Relaxed point defects in Y2SiO5 (C2/c)

Each is one defect in a periodic cell, named by the atoms that it adds and removes. Nearby atoms may have rearranged, and its site needn't be the most stable one. Unless it was free, the lattice is the bulk crystal's, which may come from another functional.

Fe in place of one Si atom (FeO60Si11Y24, charge -1, atomic moments summing to 4.8 μB), loosely relaxed in r2SCAN:
96
Lattice="-5.5571 0 8.8217 -7.2155 10.1085 -0.0011 -7.2155 -10.1085 -0.0011" pbc="T T T"
Y -7.938 -1.709 0.301
Y -7.923 5.002 0.305
Y -7.935 -8.434 0.355
O -3.239 -2.918 0.541
O -3.231 3.835 0.545
O -10.455 0.458 0.556
O -8.063 -3.948 0.869
O -8.016 2.726 0.893
O -8.067 9.408 0.879
O -6.944 -6.565 1.219
O -6.697 6.719 1.239
O -6.725 0.008 1.271
Y -10.17 -4.194 1.439
Y -2.966 -0.839 1.449
O -5.245 -4.363 1.538
O -12.467 -0.988 1.545
O -2.748 1.422 1.545
O -5.244 2.397 1.522
Y -10.148 2.538 1.457
O -9.938 -1.934 1.556
O -9.912 4.808 1.577
Si -10.903 -0.611 1.702
Si -3.681 2.761 1.685
Si -10.898 6.122 1.689
Si -6.317 -0.621 2.724
Si -6.3 6.12 2.705
O -7.286 -1.944 2.823
O -14.648 1.307 2.754
Fe -13.521 2.788 2.786
O -7.264 4.793 2.808
O -11.951 -4.363 2.857
Y -7.062 -4.273 2.937
O -4.754 -1.005 2.855
Y -14.284 -0.851 2.931
O -11.749 2.386 2.914
Y -7.01 2.51 2.938
O -10.496 -6.765 3.155
O -10.481 -0.052 3.175
O -10.492 6.718 3.152
O -9.185 -4.004 3.484
O -9.095 2.73 3.53
O -9.202 9.425 3.509
O -13.968 -2.934 3.859
O -6.737 0.442 3.886
Y -9.247 -8.454 4.102
Y -9.256 -1.74 4.1
O -14.181 3.928 4.09
Y -9.259 5.012 4.095
Y -10.701 -5.028 4.704
Y -10.672 1.732 4.711
Y -10.747 8.449 4.71
O -5.943 -3.762 4.911
O -13.245 -0.448 4.948
O -5.998 2.927 4.918
O -10.824 -9.473 5.322
O -10.816 -2.733 5.309
O -10.804 4.03 5.322
O -9.482 6.759 5.645
O -9.557 -6.762 5.703
O -9.46 -0.01 5.669
Y -12.944 -2.521 5.853
Y -5.726 0.87 5.899
Y -12.953 4.249 5.871
O -12.704 -4.795 5.975
O -8.016 -2.423 5.952
O -5.508 -1.404 6.041
O -15.235 0.999 5.961
O -12.69 1.943 6.001
O -8.012 4.358 5.951
Si -13.662 -6.128 6.075
Si -6.442 -2.758 6.09
Si -13.669 0.624 6.1
Si -9.106 -6.137 7.141
Si -16.298 -2.751 7.107
Si -9.076 0.601 7.133
O -10.059 -4.8 7.241
O -17.271 -1.432 7.234
O -10.036 1.933 7.237
O -14.735 -2.373 7.257
O -7.515 0.974 7.301
O -14.752 4.334 7.291
Y -9.812 -2.537 7.36
Y -17.029 0.846 7.365
Y -9.805 4.204 7.359
O -13.243 -6.77 7.509
O -13.24 6.703 7.532
O -13.269 0.015 7.563
O -11.932 -9.451 7.949
O -11.941 -2.7 7.9
O -11.924 4.006 7.93
O -16.741 -3.825 8.251
O -9.553 -0.463 8.271
O -16.772 2.919 8.302
Y -12.083 -5.008 8.503
Y -12.039 1.724 8.5
Y -12.056 8.463 8.512

Fe in place of one Si atom (FeO60Si11Y24, charge +1, atomic moments summing to 2.9 μB), loosely relaxed in r2SCAN:
96
Lattice="-5.5571 0 8.8217 -7.2155 10.1085 -0.0011 -7.2155 -10.1085 -0.0011" pbc="T T T"
Y -8.01 -8.507 0.256
Y -7.951 -1.695 0.294
Y -7.929 5.025 0.321
O -10.434 0.451 0.538
O -3.268 -2.936 0.551
O -3.22 3.825 0.563
O -8.041 -3.973 0.896
O -8.011 2.723 0.899
O -8.069 9.439 0.888
O -6.913 -6.701 1.234
O -6.702 -0.012 1.238
O -6.709 6.759 1.27
Y -10.083 2.513 1.435
O -5.257 -4.43 1.535
Y -10.169 -4.196 1.455
O -12.474 -0.95 1.536
Y -2.985 -0.861 1.459
O -5.249 2.389 1.536
O -9.939 -1.917 1.627
O -2.744 1.412 1.577
O -9.916 4.788 1.586
Si -10.908 -0.589 1.701
Si -3.685 2.754 1.701
Si -10.912 6.094 1.693
Si -6.309 -0.601 2.708
O -14.599 1.4 2.696
Fe -13.527 2.751 2.681
Si -6.295 6.121 2.716
O -7.286 -1.921 2.826
O -7.271 4.805 2.808
O -11.949 -4.361 2.864
Y -7.03 -4.142 2.941
O -4.751 -0.993 2.875
Y -14.271 -0.928 2.932
O -11.869 2.506 2.941
Y -7 2.551 2.967
O -10.506 -6.77 3.172
O -10.523 0.057 3.153
O -10.526 6.705 3.158
O -9.152 -4.027 3.502
O -9.136 2.732 3.507
O -9.166 9.451 3.505
O -13.969 -2.94 3.877
O -6.755 0.468 3.852
O -13.987 3.83 3.913
Y -9.332 -8.488 4.128
Y -9.283 -1.711 4.093
Y -9.258 5.02 4.113
Y -10.707 -5.022 4.72
Y -10.722 8.44 4.718
Y -10.644 1.744 4.78
O -13.27 -0.437 4.914
O -6.019 -3.847 4.952
O -5.987 2.919 4.972
O -10.831 -9.485 5.321
O -10.82 -2.723 5.302
O -10.797 4.018 5.338
O -9.493 -6.741 5.677
O -9.484 -0.015 5.664
O -9.478 6.751 5.658
Y -12.947 -2.504 5.858
O -8.026 -2.397 5.94
Y -5.738 0.821 5.851
O -15.247 1.008 5.947
Y -12.906 4.225 5.934
O -12.703 -4.789 6.012
O -5.494 -1.452 5.993
O -12.702 1.948 5.968
O -8.012 4.352 5.955
Si -13.664 -6.125 6.115
Si -6.465 -2.776 6.099
Si -13.681 0.627 6.082
Si -9.088 -6.137 7.141
Si -16.295 -2.752 7.119
Si -9.087 0.59 7.125
O -10.048 -4.8 7.229
O -17.273 -1.434 7.234
O -10.046 1.924 7.221
O -14.733 -2.37 7.272
O -7.525 0.976 7.254
O -14.734 4.331 7.298
Y -9.796 -2.533 7.353
Y -17.034 0.839 7.373
Y -9.775 4.208 7.379
O -13.262 0.012 7.536
O -13.268 -6.715 7.585
O -13.268 6.72 7.557
O -11.956 -9.467 7.917
O -11.939 -2.704 7.907
O -11.917 4.017 7.935
O -16.735 -3.819 8.271
O -9.533 -0.464 8.276
O -16.765 2.915 8.297
Y -12.066 -4.931 8.454
Y -12.031 1.709 8.514
Y -12.052 8.458 8.499

Co in place of one Si atom (CoO60Si11Y24, charge -1, atomic moments summing to 3.9 μB), loosely relaxed in r2SCAN:
96
Lattice="-5.5571 0 8.8217 -7.2155 10.1085 -0.0011 -7.2155 -10.1085 -0.0011" pbc="T T T"
Y -7.942 -1.704 0.301
Y -7.927 5.004 0.301
Y -7.93 -8.43 0.377
O -3.232 -2.928 0.54
O -3.238 3.829 0.541
O -10.447 0.451 0.554
O -8.071 -3.933 0.864
O -8.021 2.726 0.895
O -8.064 9.403 0.88
O -6.694 6.712 1.233
O -7.012 -6.524 1.258
O -6.727 0.013 1.276
Y -10.172 -4.202 1.438
O -5.244 -4.369 1.535
O -12.464 -0.992 1.542
Y -2.961 -0.845 1.451
O -5.252 2.401 1.528
Y -10.144 2.529 1.453
O -9.939 -1.941 1.559
O -2.755 1.418 1.553
O -9.918 4.798 1.586
Si -10.9 -0.616 1.701
Si -3.685 2.76 1.687
Si -10.897 6.118 1.69
Si -6.316 -0.618 2.728
O -14.627 1.324 2.724
Si -6.302 6.123 2.704
O -7.286 -1.941 2.826
Co -13.481 2.819 2.75
O -7.271 4.798 2.815
O -11.954 -4.364 2.857
Y -7.067 -4.28 2.929
O -4.753 -1.004 2.856
Y -14.272 -0.824 2.935
O -11.787 2.324 2.904
Y -7.014 2.513 2.944
O -10.492 6.72 3.15
O -10.495 -6.76 3.152
O -10.475 -0.054 3.173
O -9.188 -4.009 3.487
O -9.115 2.721 3.524
O -9.194 9.435 3.508
O -13.963 -2.921 3.852
O -6.733 0.446 3.891
Y -9.219 -8.442 4.09
Y -9.255 -1.745 4.099
O -14.167 3.916 4.064
Y -9.261 5.012 4.098
Y -10.71 -5.032 4.705
Y -10.679 1.715 4.725
Y -10.741 8.459 4.711
O -5.95 -3.764 4.908
O -5.997 2.933 4.918
O -13.223 -0.439 4.951
O -10.817 -9.465 5.318
O -10.815 -2.737 5.311
O -10.81 4.019 5.314
O -9.483 6.757 5.641
O -9.549 -6.756 5.698
O -9.459 -0.013 5.673
Y -12.945 -2.517 5.851
Y -5.719 0.88 5.911
Y -12.961 4.243 5.863
O -12.711 -4.79 5.982
O -8.017 -2.423 5.952
O -5.508 -1.402 6.039
O -15.229 0.998 5.958
O -12.686 1.946 6.017
O -8.015 4.351 5.954
Si -13.662 -6.128 6.079
Si -6.442 -2.756 6.088
Si -13.664 0.627 6.103
Si -9.109 -6.136 7.142
Si -16.297 -2.754 7.103
Si -9.072 0.597 7.137
O -10.067 -4.803 7.245
O -17.27 -1.435 7.233
O -10.038 1.927 7.239
O -14.735 -2.369 7.251
O -7.514 0.974 7.308
O -14.756 4.339 7.29
Y -9.811 -2.54 7.363
Y -17.027 0.842 7.359
Y -9.808 4.199 7.359
O -13.231 -6.772 7.511
O -13.241 6.705 7.53
O -13.27 0.016 7.566
O -11.941 -2.697 7.901
O -11.927 4.008 7.928
O -11.926 -9.449 7.956
O -16.734 -3.83 8.246
O -9.548 -0.469 8.274
O -16.769 2.915 8.301
Y -12.094 -4.998 8.506
Y -12.04 1.726 8.502
Y -12.056 8.462 8.509

Co in place of one Si atom (CoO60Si11Y24, charge +1), loosely relaxed in r2SCAN:
96
Lattice="-5.5571 0 8.8217 -7.2155 10.1085 -0.0011 -7.2155 -10.1085 -0.0011" pbc="T T T"
Y -7.967 -8.504 0.276
Y -7.952 -1.692 0.296
Y -7.926 5.031 0.311
O -3.256 -2.919 0.548
O -10.437 0.452 0.544
O -3.238 3.83 0.56
O -8.037 -3.982 0.895
O -8.01 2.728 0.899
O -8.057 9.445 0.894
O -6.795 -6.727 1.233
O -6.697 -0.012 1.235
O -6.709 6.749 1.269
Y -10.094 2.524 1.41
O -5.251 -4.397 1.538
Y -10.172 -4.197 1.453
O -12.471 -0.965 1.534
Y -2.975 -0.847 1.46
O -5.249 2.381 1.548
O -9.935 -1.919 1.616
O -2.723 1.429 1.584
O -9.918 4.799 1.575
Si -10.908 -0.594 1.702
Si -3.684 2.759 1.703
Si -10.903 6.113 1.69
Si -6.305 -0.599 2.706
O -14.562 1.391 2.746
Co -13.544 2.761 2.731
Si -6.299 6.115 2.717
O -7.285 -1.916 2.824
O -7.277 4.8 2.817
O -11.951 -4.362 2.864
Y -7.032 -4.141 2.936
O -4.747 -0.988 2.873
Y -14.261 -0.921 2.942
O -11.923 2.437 2.867
Y -7.012 2.551 2.973
O -10.506 -6.76 3.171
O -10.53 0.031 3.164
O -10.51 6.715 3.156
O -9.156 -4.013 3.499
O -9.169 2.723 3.488
O -9.159 9.465 3.504
O -6.755 0.469 3.849
O -13.972 -2.943 3.876
O -14.098 3.837 3.902
Y -9.312 -8.47 4.129
Y -9.285 -1.716 4.094
Y -9.268 5.019 4.108
Y -10.707 -5.012 4.717
Y -10.71 8.448 4.715
Y -10.66 1.72 4.767
O -13.267 -0.456 4.933
O -6.027 -3.864 4.958
O -6.003 2.908 4.989
O -10.828 -9.478 5.319
O -10.822 -2.72 5.308
O -10.813 4.005 5.321
O -9.492 -6.726 5.666
O -9.47 -0.004 5.664
O -9.477 6.746 5.659
Y -5.74 0.812 5.85
Y -12.948 -2.521 5.861
O -8.023 -2.393 5.94
O -12.706 1.937 5.946
Y -12.925 4.203 5.923
O -12.703 -4.799 6.017
O -5.489 -1.459 5.978
O -15.25 1.004 5.954
O -8.021 4.348 5.958
Si -13.672 -6.13 6.13
Si -6.463 -2.779 6.098
Si -13.686 0.618 6.085
Si -9.089 -6.131 7.132
Si -16.295 -2.756 7.12
Si -9.078 0.603 7.126
O -10.041 -4.791 7.233
O -17.271 -1.436 7.228
O -10.049 1.93 7.216
O -14.733 -2.371 7.274
O -7.517 0.987 7.267
O -14.735 4.333 7.297
Y -9.796 -2.523 7.352
Y -17.034 0.835 7.373
Y -9.788 4.213 7.376
O -13.265 0.024 7.547
O -13.277 -6.703 7.61
O -13.272 6.732 7.563
O -11.953 -9.477 7.908
O -11.938 -2.704 7.913
O -11.927 4.014 7.921
O -16.741 -3.819 8.271
O -9.53 -0.451 8.276
O -16.763 2.915 8.28
Y -12.048 -4.938 8.464
Y -12.027 1.71 8.52
Y -12.046 8.455 8.502

Co in place of one Si atom (CoO60Si11Y24, charge +3), loosely relaxed in r2SCAN:
96
Lattice="-5.5571 0 8.8217 -7.2155 10.1085 -0.0011 -7.2155 -10.1085 -0.0011" pbc="T T T"
Y -7.932 -8.561 0.306
Y -7.927 5.007 0.348
Y -8.008 -1.765 0.383
O -10.342 0.359 0.461
O -3.287 -2.913 0.583
O -3.319 3.855 0.569
O -8.052 -4.007 0.949
O -8.09 9.448 0.871
O -7.937 2.699 0.956
O -6.72 -0.07 1.204
O -6.308 -6.968 1.33
Y -9.977 2.431 1.399
O -6.736 6.82 1.367
Y -10.204 -4.211 1.546
O -12.502 -0.884 1.526
Y -3.03 -0.832 1.461
O -5.267 -4.406 1.574
O -2.695 1.457 1.619
O -9.923 4.766 1.557
Si -10.935 -0.544 1.69
O -5.205 2.341 1.704
Si -3.653 2.788 1.744
Si -10.905 6.08 1.706
O -9.994 -1.895 1.777
O -12.387 2.683 2.009
Si -6.332 -0.602 2.704
O -7.339 -1.898 2.834
O -14.621 1.287 2.85
O -7.278 4.761 2.771
Si -6.322 6.082 2.772
O -11.976 -4.361 2.95
Y -14.355 -1.114 2.89
O -4.786 -1.024 2.885
Y -7.031 -4.081 2.972
O -10.595 0.308 3.057
Y -6.972 2.579 3.068
O -10.429 -6.678 3.173
O -10.514 6.666 3.184
Co -13.558 2.531 3.257
O -9.162 2.772 3.5
O -9.222 9.404 3.486
O -9.153 -3.989 3.568
O -6.775 0.472 3.841
O -6.995 -6.195 3.952
O -14.098 -3.082 3.972
Y -9.414 -8.517 4.115
Y -9.321 -1.712 4.123
Y -9.218 5.056 4.123
Y -10.744 8.388 4.737
Y -10.686 -5.022 4.793
O -13.353 -0.612 4.816
Y -10.51 1.768 4.821
O -12.906 1.974 4.895
O -6.007 -3.849 4.982
O -5.972 2.883 5.106
O -10.862 -9.537 5.315
O -10.829 4.004 5.301
O -10.84 -2.701 5.353
O -9.547 -6.794 5.738
O -9.402 0.017 5.666
Si -13.687 0.669 5.741
O -9.469 6.706 5.739
O -15.253 1 5.845
Y -12.976 -2.568 5.878
Y -5.759 0.754 5.867
Y -12.926 4.267 5.934
O -8.039 -2.417 5.975
O -5.507 -1.482 6.036
O -8.003 4.312 5.998
O -12.686 -4.824 6.11
Si -6.482 -2.794 6.144
Si -13.658 -6.153 6.242
O -12.916 0.548 7.14
Si -9.058 0.626 7.147
Si -9.08 -6.165 7.176
Si -16.287 -2.711 7.165
O -17.3 -1.426 7.221
O -10.015 1.972 7.18
O -10.014 -4.804 7.275
O -14.737 -2.235 7.314
Y -17.016 0.834 7.345
O -7.499 0.992 7.319
O -14.715 4.278 7.302
Y -9.814 -2.513 7.386
Y -9.783 4.29 7.379
O -13.255 6.673 7.582
O -13.291 -6.664 7.763
O -11.94 -9.48 7.908
O -11.934 3.957 7.905
O -11.98 -2.669 7.953
O -16.695 -3.761 8.344
O -9.578 -0.404 8.286
O -16.714 2.871 8.329
Y -12.021 -4.888 8.487
Y -12.03 8.457 8.497
Y -11.872 1.714 8.653

Co in place of one Si atom (CoO60Si11Y24, charge -3, atomic moments summing to 2 μB), loosely relaxed in r2SCAN:
96
Lattice="-5.5571 0 8.8217 -7.2155 10.1085 -0.0011 -7.2155 -10.1085 -0.0011" pbc="T T T"
Y -7.925 4.992 0.244
Y -7.922 -1.731 0.328
Y -7.798 -8.327 0.476
O -10.466 0.493 0.548
O -3.322 3.906 0.528
O -3.234 -2.852 0.555
O -8.109 -3.928 0.829
O -7.994 2.715 0.888
O -8.023 9.389 0.869
O -6.677 6.667 1.207
O -6.695 -0.003 1.276
O -7.09 -6.381 1.359
Y -10.205 -4.15 1.41
Y -2.914 -0.767 1.446
Y -10.161 2.576 1.448
O -5.248 -4.286 1.51
O -9.928 -1.921 1.481
O -12.439 -1.015 1.537
O -2.699 1.498 1.481
O -5.231 2.384 1.538
O -9.914 4.851 1.551
Si -10.881 -0.598 1.685
Si -3.674 2.796 1.666
Si -10.903 6.171 1.688
Si -6.296 -0.661 2.72
O -14.601 1.329 2.688
Si -6.31 6.118 2.698
O -7.256 -1.986 2.795
O -4.719 -0.989 2.843
O -7.257 4.783 2.833
Y -7.115 -4.593 2.891
O -11.958 -4.348 2.866
Y -14.245 -0.761 2.932
O -11.673 2.179 2.854
Y -7.006 2.493 2.94
Co -13.311 2.899 3.036
O -10.496 -6.722 3.135
O -10.423 -0.13 3.18
O -10.49 6.724 3.165
O -9.214 -3.99 3.449
O -9.071 2.739 3.525
O -9.157 9.446 3.481
O -13.978 -2.916 3.829
O -6.735 0.407 3.878
Y -9.007 -8.226 4.09
Y -9.193 -1.777 4.093
Y -9.273 5.01 4.084
O -7.498 -6.398 4.225
Y -10.697 -5.012 4.697
Y -10.664 1.718 4.677
Y -10.679 8.522 4.691
O -6.073 -3.927 4.928
O -6.048 2.877 4.949
O -13.247 -0.488 4.996
O -10.802 -9.44 5.304
O -10.805 -2.732 5.305
O -10.81 4.015 5.292
O -9.482 6.761 5.638
O -9.437 -0.002 5.692
Y -13.084 4.054 5.7
O -9.726 -6.791 5.813
Y -12.942 -2.562 5.838
O -12.708 -4.82 5.925
O -5.484 -1.485 5.949
Y -5.709 0.824 5.898
O -8.013 -2.421 5.969
O -15.185 1.044 5.998
O -8.019 4.368 5.974
Si -13.672 -6.144 6.089
Si -6.445 -2.827 6.065
O -12.609 1.848 6.091
Si -13.647 0.58 6.151
Si -16.297 -2.73 7.091
Si -9.039 0.635 7.144
Si -9.167 -6.112 7.184
O -14.726 -2.402 7.239
O -17.235 -1.386 7.193
O -10.052 -4.742 7.276
Y -17.047 0.907 7.317
O -7.473 0.966 7.321
O -9.988 1.97 7.26
Y -9.875 4.241 7.319
O -14.794 4.289 7.28
Y -9.822 -2.492 7.365
O -13.221 -6.741 7.532
O -13.295 -0.016 7.622
O -13.259 6.735 7.551
O -11.918 -9.463 7.945
O -11.946 -2.7 7.886
O -11.973 3.98 7.87
O -16.806 -3.775 8.232
O -9.557 -0.418 8.283
O -16.848 2.968 8.358
Y -12.009 1.707 8.501
Y -12.023 8.449 8.506
Y -12.083 -5.018 8.553

Co in place of one Si atom (CoO60Si11Y24, charge -2, atomic moments summing to 2.9 μB), loosely relaxed in r2SCAN:
96
Lattice="-5.5571 0 8.8217 -7.2155 10.1085 -0.0011 -7.2155 -10.1085 -0.0011" pbc="T T T"
Y -7.931 -1.718 0.32
Y -7.922 4.991 0.293
Y -7.86 -8.38 0.404
O -3.3 3.892 0.537
O -3.266 -2.875 0.553
O -10.468 0.486 0.557
O -8.106 -3.928 0.845
O -7.997 2.709 0.898
O -8.049 9.37 0.853
O -6.681 6.687 1.223
O -7.067 -6.416 1.292
O -6.706 -0.005 1.281
Y -10.213 -4.151 1.412
Y -2.941 -0.789 1.448
O -9.928 -1.918 1.529
O -12.45 -1.013 1.534
O -2.713 1.474 1.482
O -5.228 2.385 1.543
Y -10.157 2.563 1.469
O -5.248 -4.345 1.557
O -9.91 4.839 1.569
Si -10.895 -0.599 1.695
Si -3.668 2.785 1.675
Si -10.905 6.153 1.698
Si -6.306 -0.661 2.727
O -14.622 1.286 2.68
Si -6.308 6.111 2.704
O -7.265 -1.99 2.805
Co -13.454 2.816 2.81
O -7.261 4.78 2.815
Y -7.12 -4.487 2.908
O -11.958 -4.363 2.866
O -4.732 -0.996 2.854
Y -14.267 -0.82 2.918
O -11.684 2.347 2.928
Y -7.002 2.491 2.945
O -10.467 -6.739 3.142
O -10.46 -0.083 3.182
O -10.478 6.732 3.162
O -9.211 -4.001 3.461
O -9.063 2.737 3.542
O -9.171 9.459 3.491
O -13.98 -2.935 3.845
O -6.747 0.405 3.884
Y -9.069 -8.313 4.103
Y -9.218 -1.754 4.092
Y -9.263 5.013 4.087
O -7.252 -6.353 4.205
Y -10.713 -5.019 4.706
Y -10.647 1.732 4.703
Y -10.689 8.504 4.697
O -6.041 -3.884 4.906
O -6.024 2.895 4.939
O -13.263 -0.48 4.972
O -10.794 -9.431 5.306
O -10.81 -2.73 5.302
O -10.826 4.043 5.305
O -9.468 6.765 5.638
O -9.441 -0.017 5.688
O -9.642 -6.765 5.775
Y -12.945 -2.546 5.843
Y -13.033 4.144 5.816
O -12.713 -4.809 5.948
Y -5.707 0.833 5.887
O -8.012 -2.426 5.96
O -5.485 -1.467 5.969
O -15.197 1.037 5.998
O -12.638 1.891 6.017
O -8.02 4.36 5.968
Si -13.671 -6.141 6.084
Si -6.441 -2.811 6.062
Si -13.647 0.6 6.124
Si -16.295 -2.729 7.094
Si -9.048 0.623 7.138
Si -9.144 -6.113 7.183
O -17.245 -1.394 7.198
O -10.002 1.96 7.234
O -10.055 -4.756 7.271
O -14.727 -2.381 7.253
Y -17.042 0.888 7.339
O -7.484 0.97 7.307
Y -9.85 4.235 7.335
O -14.777 4.308 7.31
Y -9.819 -2.5 7.359
O -13.231 -6.751 7.524
O -13.24 6.699 7.527
O -13.261 0.005 7.59
O -11.927 -9.469 7.937
O -11.946 -2.698 7.896
O -11.955 3.979 7.908
O -16.791 -3.781 8.234
O -9.559 -0.424 8.281
O -16.824 2.953 8.347
Y -12.085 -5.004 8.527
Y -12.006 1.707 8.511
Y -12.031 8.441 8.495

Co in place of one Si atom (CoO60Si11Y24, atomic moments summing to 4.8 μB), loosely relaxed in r2SCAN:
96
Lattice="-5.5571 0 8.8217 -7.2155 10.1085 -0.0011 -7.2155 -10.1085 -0.0011" pbc="T T T"
Y -7.947 -8.47 0.312
Y -7.946 -1.703 0.297
Y -7.93 5.012 0.307
O -3.236 -2.922 0.543
O -10.449 0.454 0.551
O -3.224 3.83 0.553
O -8.049 -3.97 0.886
O -8.021 2.724 0.896
O -8.061 9.435 0.883
O -6.84 -6.627 1.215
O -6.72 0.002 1.255
O -6.712 6.74 1.257
Y -10.172 -4.196 1.442
Y -10.129 2.528 1.442
O -5.25 -4.366 1.531
O -12.471 -0.981 1.541
Y -2.97 -0.843 1.454
O -5.244 2.387 1.53
O -9.935 -1.928 1.592
O -2.729 1.425 1.567
O -9.922 4.798 1.576
Si -10.908 -0.606 1.702
Si -3.68 2.758 1.693
Si -10.9 6.118 1.688
Si -6.314 -0.611 2.714
Si -6.302 6.117 2.711
O -7.287 -1.932 2.825
O -14.603 1.332 2.769
Co -13.548 2.784 2.757
O -7.271 4.794 2.805
O -11.953 -4.363 2.857
Y -7.042 -4.201 2.942
O -4.754 -0.999 2.858
Y -14.279 -0.893 2.937
O -11.841 2.422 2.907
Y -7.012 2.527 2.949
O -10.5 -6.763 3.162
O -10.506 -0.006 3.167
O -10.504 6.712 3.155
O -9.173 -4.01 3.492
O -9.127 2.727 3.513
O -9.188 9.429 3.506
O -13.97 -2.945 3.873
O -6.744 0.454 3.87
O -14.14 3.891 4.016
Y -9.286 -8.476 4.114
Y -9.272 -1.724 4.098
Y -9.261 5.017 4.1
Y -10.707 -5.024 4.713
Y -10.668 1.731 4.739
Y -10.737 8.442 4.71
O -5.965 -3.796 4.929
O -13.25 -0.45 4.936
O -6.002 2.924 4.945
O -10.828 -9.48 5.321
O -10.818 -2.726 5.307
O -10.803 4.019 5.325
O -9.526 -6.751 5.684
O -9.459 -0.001 5.663
O -9.486 6.751 5.654
Y -12.945 -2.516 5.857
O -8.018 -2.414 5.944
Y -5.731 0.849 5.878
Y -12.93 4.237 5.899
O -12.706 -4.796 6
O -5.502 -1.421 6.02
O -15.24 0.997 5.955
O -12.699 1.945 5.983
O -8.019 4.356 5.952
Si -13.67 -6.128 6.096
Si -6.448 -2.764 6.095
Si -13.674 0.621 6.09
Si -9.095 -6.138 7.134
Si -16.299 -2.755 7.114
Si -9.076 0.601 7.13
O -10.051 -4.8 7.235
O -17.273 -1.435 7.235
O -10.043 1.93 7.227
O -14.736 -2.373 7.265
O -7.515 0.981 7.292
O -14.742 4.335 7.286
Y -9.803 -2.536 7.357
Y -17.029 0.838 7.367
Y -9.793 4.205 7.372
O -13.25 6.712 7.544
O -13.264 -6.74 7.551
O -13.265 0.014 7.551
O -11.939 -9.457 7.931
O -11.94 -2.699 7.905
O -11.924 4.012 7.929
O -16.741 -3.824 8.262
O -9.542 -0.461 8.271
O -16.761 2.914 8.29
Y -12.067 -4.965 8.47
Y -12.038 1.721 8.506
Y -12.051 8.462 8.504

Co in place of one Si atom (CoO60Si11Y24, charge +2, atomic moments summing to 0.9 μB), loosely relaxed in r2SCAN:
96
Lattice="-5.5571 0 8.8217 -7.2155 10.1085 -0.0011 -7.2155 -10.1085 -0.0011" pbc="T T T"
Y -7.976 -8.504 0.251
Y -7.962 -1.685 0.293
Y -7.937 5.051 0.319
O -10.427 0.452 0.539
O -3.257 -2.918 0.551
O -3.239 3.834 0.563
O -8.032 -3.979 0.9
O -7.999 2.734 0.9
O -8.057 9.457 0.888
O -6.774 -6.735 1.232
O -6.695 -0.013 1.228
O -6.718 6.771 1.288
Y -10.088 2.524 1.406
O -5.252 -4.408 1.537
Y -10.171 -4.189 1.454
O -12.473 -0.953 1.526
Y -2.985 -0.843 1.462
O -5.241 2.371 1.548
O -9.936 -1.91 1.637
O -2.704 1.438 1.588
O -9.914 4.799 1.578
Si -10.911 -0.586 1.7
Si -3.679 2.762 1.707
Si -10.904 6.109 1.689
Si -6.305 -0.595 2.701
Co -13.555 2.746 2.713
Si -6.296 6.113 2.726
O -7.285 -1.911 2.819
O -14.544 1.379 2.757
O -7.272 4.797 2.807
O -11.949 -4.362 2.866
Y -7.024 -4.117 2.938
Y -14.26 -0.962 2.935
O -4.748 -0.983 2.877
O -11.935 2.488 2.89
Y -6.994 2.558 2.978
O -10.507 -6.756 3.175
O -10.539 0.059 3.157
O -10.516 6.718 3.156
O -9.154 -4.016 3.503
O -9.175 2.737 3.491
O -9.154 9.47 3.5
O -6.764 0.474 3.839
O -13.978 -2.961 3.894
O -14.11 3.815 3.876
Y -9.325 -8.474 4.136
Y -9.278 -1.707 4.091
Y -9.249 5.041 4.1
Y -10.705 -5.019 4.726
Y -10.708 8.446 4.718
Y -10.656 1.702 4.777
O -13.279 -0.462 4.92
O -6.034 -3.884 4.962
O -5.999 2.905 4.999
O -10.83 -9.48 5.32
O -10.819 -2.719 5.305
O -10.821 3.999 5.314
O -9.484 -6.729 5.674
O -9.465 -0.01 5.666
O -9.485 6.734 5.666
Y -5.745 0.796 5.835
Y -12.954 -2.518 5.865
O -8.02 -2.393 5.937
O -12.708 1.934 5.924
Y -12.956 4.193 5.923
O -12.704 -4.798 6.027
O -5.483 -1.474 5.971
O -15.251 1.005 5.952
O -8.022 4.341 5.955
Si -13.67 -6.13 6.135
Si -6.463 -2.789 6.097
Si -13.688 0.614 6.075
Si -9.092 -6.133 7.143
Si -16.299 -2.757 7.124
Si -9.078 0.604 7.127
O -10.038 -4.788 7.231
O -17.273 -1.435 7.225
O -10.05 1.932 7.205
O -14.737 -2.373 7.278
O -7.517 0.991 7.264
O -14.736 4.323 7.316
Y -9.782 -2.522 7.352
Y -17.032 0.837 7.374
Y -9.764 4.216 7.384
O -13.259 0.022 7.536
O -13.283 -6.697 7.623
O -13.271 6.725 7.564
O -11.959 -9.486 7.903
O -11.936 -2.701 7.911
O -11.932 4.006 7.906
O -16.75 -3.816 8.278
O -9.532 -0.444 8.279
O -16.776 2.915 8.291
Y -12.048 -4.921 8.451
Y -12.013 1.688 8.522
Y -12.038 8.45 8.494
